Relaxed structures from a DFT study of the etch step (*O)3SiF + HF(g) → (*O)2SiF2 + *OH (HF breaking the Si-O back bond) on amorphous SiO2 with 4.1 OH per nm²

They can include metastable forms and reference structures, such as a clean host or a free molecule. Learned potentials proposed many of the starting structures, and made any amorphous part.

A slab (F2H12O59Si29), relaxed in r2SCAN+rVV10 with the first 34 atoms held:
102
Lattice="12.0481 0 0 -0.1842 12.0409 0 0 0 25" pbc="T T F"
H 6.495 8.504 6
H 1.397 2.37 6.221
H 5.891 4.253 6.189
H 11.44 11.547 6.235
O 0.269 11.591 6.618
O 0.771 2.226 6.933
O 8.161 3.645 7.092
H 10.633 4.226 7.212
Si 6.606 3.958 7.436
Si 6.571 8.685 7.449
Si 0.771 0.764 7.654
O 7.192 10.182 7.744
H 2.94 4.14 7.884
Si 9.444 3.98 8.027
O 5.941 2.668 8.148
O 7.549 7.546 8.092
O 5.076 8.57 8.086
O 2.237 0.405 8.21
O 6.488 5.182 8.481
O 9.145 0.083 8.704
O 11.695 0.874 8.784
O 9.067 5.368 8.81
O 3.884 10.753 8.875
O 9.703 2.679 8.951
Si 7.654 6.183 8.968
Si 7.948 10.878 9.001
Si 3.326 0.06 9.347
Si 10.2 1.178 9.301
Si 4.285 9.267 9.312
O 8.806 9.659 9.647
O 2.968 8.441 9.835
O 6.863 11.426 10.101
O 5.329 9.28 10.562
O 2.308 11.819 10.685
Si 3.013 4.299 9.33
O 3.008 5.894 9.463
O 4.471 1.166 9.661
Si 5.363 2.517 9.668
O 4.383 3.749 9.986
O 1.804 3.598 10.156
O 7.323 6.417 10.539
Si 2.846 7.023 10.576
O 6.527 2.629 10.809
O 10.35 1.094 10.902
Si 9.208 9.479 11.212
O 1.4 6.785 11.282
O 11.727 3.279 11.549
O 10.699 9.989 11.49
O 4.127 7.033 11.582
Si 1.296 3.314 11.669
O 9.001 7.967 11.717
Si 7.117 11.493 11.702
O 9.044 3.187 11.766
Si 10.451 2.364 11.912
Si 4.941 8.411 11.918
O 7.964 0.869 12.037
Si 7.611 2.442 12.003
Si 7.643 7.108 11.956
Si 2.023 0.287 12.146
O 8.199 10.375 12.099
O 1.948 1.92 12.214
O 0.35 11.777 12.379
O 6.403 8.025 12.48
O 1.682 4.574 12.649
O 5.881 11.318 12.728
Si 1.18 6.123 12.753
O 3.929 9.31 12.789
Si 11.44 10.567 12.805
O 7.924 6.091 13.188
O 2.784 11.656 13.283
O 10.716 1.829 13.404
O 11.708 6.135 13.368
O 0.228 9.302 13.363
O 7.148 2.772 13.52
O 1.954 7.18 13.717
Si 3.38 10.29 13.949
O 10.37 11.213 13.863
Si 1.194 8.47 14.372
Si 5.968 11.287 14.376
Si 10.321 0.679 14.468
H 8.074 10.563 14.603
Si 8.244 6.549 14.713
O 8.766 0.941 14.82
Si 11.215 6.657 14.832
O 9.718 7.232 14.769
F 4.645 7.318 14.764
O 6.243 0.74 14.944
Si 7.406 1.857 14.864
O 2.287 9.528 14.878
O 7.183 10.304 14.868
O 4.603 10.656 14.925
H 5.553 7.369 15.032
H 7.213 8.558 15.124
O 7.153 7.593 15.301
O 0.166 7.782 15.438
O 8.247 5.226 15.661
O 11.27 0.74 15.772
F 11.188 5.417 15.823
H 7.464 3.729 16.019
O 7.363 2.774 16.171
H 9.01 5.139 16.241
H 11.243 1.513 16.337

A slab (F2H12O59Si29), relaxed in r2SCAN+rVV10 with the first 34 atoms held:
102
Lattice="12.0481 0 0 -0.1842 12.0409 0 0 0 25" pbc="T T F"
H 6.495 8.504 6
H 1.397 2.37 6.221
H 5.891 4.253 6.189
H 11.44 11.547 6.235
O 0.269 11.591 6.618
O 0.771 2.226 6.933
O 8.161 3.645 7.092
H 10.633 4.226 7.212
Si 6.606 3.958 7.436
Si 6.571 8.685 7.449
Si 0.771 0.764 7.654
O 7.192 10.182 7.744
H 2.94 4.14 7.884
Si 9.444 3.98 8.027
O 5.941 2.668 8.148
O 7.549 7.546 8.092
O 5.076 8.57 8.086
O 2.237 0.405 8.21
O 6.488 5.182 8.481
O 9.145 0.083 8.704
O 11.695 0.874 8.784
O 9.067 5.368 8.81
O 3.884 10.753 8.875
O 9.703 2.679 8.951
Si 7.654 6.183 8.968
Si 7.948 10.878 9.001
Si 3.326 0.06 9.347
Si 10.2 1.178 9.301
Si 4.285 9.267 9.312
O 8.806 9.659 9.647
O 2.968 8.441 9.835
O 6.863 11.426 10.101
O 5.329 9.28 10.562
O 2.308 11.819 10.685
Si 3.009 4.296 9.331
O 3.004 5.893 9.466
O 4.47 1.165 9.66
Si 5.364 2.516 9.671
O 4.378 3.746 9.986
O 1.796 3.605 10.158
O 7.327 6.418 10.541
Si 2.847 7.024 10.576
O 6.52 2.63 10.818
O 10.349 1.093 10.903
Si 9.211 9.475 11.206
O 1.401 6.799 11.287
O 10.71 9.977 11.455
O 11.718 3.275 11.555
O 4.129 7.033 11.583
Si 1.284 3.316 11.67
O 9.013 7.961 11.712
Si 7.117 11.478 11.712
O 9.037 3.179 11.773
Si 10.443 2.356 11.922
Si 4.957 8.407 11.912
O 7.958 0.859 12.03
Si 7.606 2.43 12.012
Si 7.661 7.098 11.962
Si 2.012 0.295 12.135
O 8.202 10.361 12.092
O 1.949 1.927 12.212
O 0.34 11.789 12.344
O 6.404 7.997 12.49
O 1.664 4.58 12.65
Si 1.166 6.127 12.748
O 3.957 9.263 12.844
Si 11.439 10.572 12.768
O 5.889 11.292 12.751
O 7.967 6.085 13.186
O 11.685 6.165 13.347
O 0.24 9.31 13.329
O 2.764 11.64 13.261
O 10.708 1.826 13.415
O 7.149 2.748 13.533
O 1.946 7.168 13.733
O 10.373 11.208 13.814
Si 3.368 10.296 13.947
Si 1.179 8.477 14.355
Si 5.959 11.269 14.407
Si 10.312 0.657 14.456
Si 8.223 6.504 14.739
O 8.751 0.88 14.805
Si 11.206 6.662 14.82
O 9.702 7.257 14.814
Si 7.414 1.828 14.876
O 2.278 9.519 14.876
O 7.082 10.22 14.923
O 4.557 10.692 14.935
O 6.242 0.722 14.968
H 7.009 8.397 15.138
H 7.977 10.477 15.177
O 7.121 7.459 15.379
O 0.138 7.806 15.421
O 8.342 5.149 15.628
O 11.265 0.857 15.744
H 9.633 8.837 15.656
F 11.2 5.413 15.794
H 7.532 3.689 16.053
H 9.178 4.998 16.081
F 9.528 9.666 16.09
O 7.38 2.738 16.186
H 11.239 0.194 16.436

A slab (F2H12O59Si29), relaxed in r2SCAN+rVV10 with the first 34 atoms held:
102
Lattice="12.0481 0 0 -0.1842 12.0409 0 0 0 25" pbc="T T F"
H 6.495 8.504 6
H 1.397 2.37 6.221
H 5.891 4.253 6.189
H 11.44 11.547 6.235
O 0.269 11.591 6.618
O 0.771 2.226 6.933
O 8.161 3.645 7.092
H 10.633 4.226 7.212
Si 6.606 3.958 7.436
Si 6.571 8.685 7.449
Si 0.771 0.764 7.654
O 7.192 10.182 7.744
H 2.94 4.14 7.884
Si 9.444 3.98 8.027
O 5.941 2.668 8.148
O 7.549 7.546 8.092
O 5.076 8.57 8.086
O 2.237 0.405 8.21
O 6.488 5.182 8.481
O 9.145 0.083 8.704
O 11.695 0.874 8.784
O 9.067 5.368 8.81
O 3.884 10.753 8.875
O 9.703 2.679 8.951
Si 7.654 6.183 8.968
Si 7.948 10.878 9.001
Si 3.326 0.06 9.347
Si 10.2 1.178 9.301
Si 4.285 9.267 9.312
O 8.806 9.659 9.647
O 2.968 8.441 9.835
O 6.863 11.426 10.101
O 5.329 9.28 10.562
O 2.308 11.819 10.685
Si 3.011 4.296 9.33
O 3.004 5.892 9.463
O 4.47 1.166 9.66
Si 5.364 2.517 9.668
O 4.382 3.75 9.986
O 1.805 3.596 10.158
O 7.336 6.406 10.546
Si 2.846 7.022 10.574
O 6.53 2.637 10.802
O 10.355 1.091 10.901
Si 9.196 9.476 11.217
O 1.404 6.792 11.286
O 10.688 9.987 11.492
O 11.733 3.271 11.557
O 4.128 7.031 11.581
Si 1.299 3.309 11.672
O 9 7.962 11.726
Si 7.111 11.497 11.705
O 9.054 3.189 11.752
Si 10.454 2.357 11.916
Si 4.955 8.405 11.91
O 7.967 0.873 12.018
Si 7.621 2.446 11.991
Si 7.654 7.087 11.972
Si 2.013 0.286 12.14
O 8.18 10.367 12.1
O 1.959 1.919 12.218
O 0.336 11.79 12.358
O 6.403 8 12.481
O 1.686 4.574 12.649
Si 1.178 6.12 12.749
O 5.866 11.344 12.727
O 3.967 9.264 12.849
Si 11.438 10.574 12.798
O 7.924 6.088 13.221
O 11.702 6.142 13.348
O 0.258 9.316 13.334
O 2.766 11.628 13.267
O 10.704 1.824 13.409
O 7.164 2.784 13.506
O 1.956 7.167 13.73
O 10.384 11.208 13.869
Si 3.377 10.287 13.957
Si 1.185 8.47 14.362
Si 5.943 11.336 14.38
Si 10.312 0.672 14.479
H 8.051 10.679 14.721
O 8.734 0.893 14.769
Si 7.412 1.863 14.85
Si 8.162 6.596 14.755
Si 11.209 6.641 14.82
O 9.701 7.136 14.812
O 6.203 0.794 14.933
O 2.297 9.503 14.887
O 7.154 10.369 14.889
O 4.582 10.694 14.933
H 7.151 8.644 15.098
O 7.15 7.692 15.316
O 0.137 7.794 15.412
O 11.221 0.759 15.798
O 8.022 5.33 15.782
F 11.335 5.385 15.802
H 7.677 3.705 15.999
O 7.414 2.779 16.151
H 11.1 1.545 16.349
H 10.77 3.974 16.533
H 7.7 5.615 16.644
F 10.461 3.178 16.914
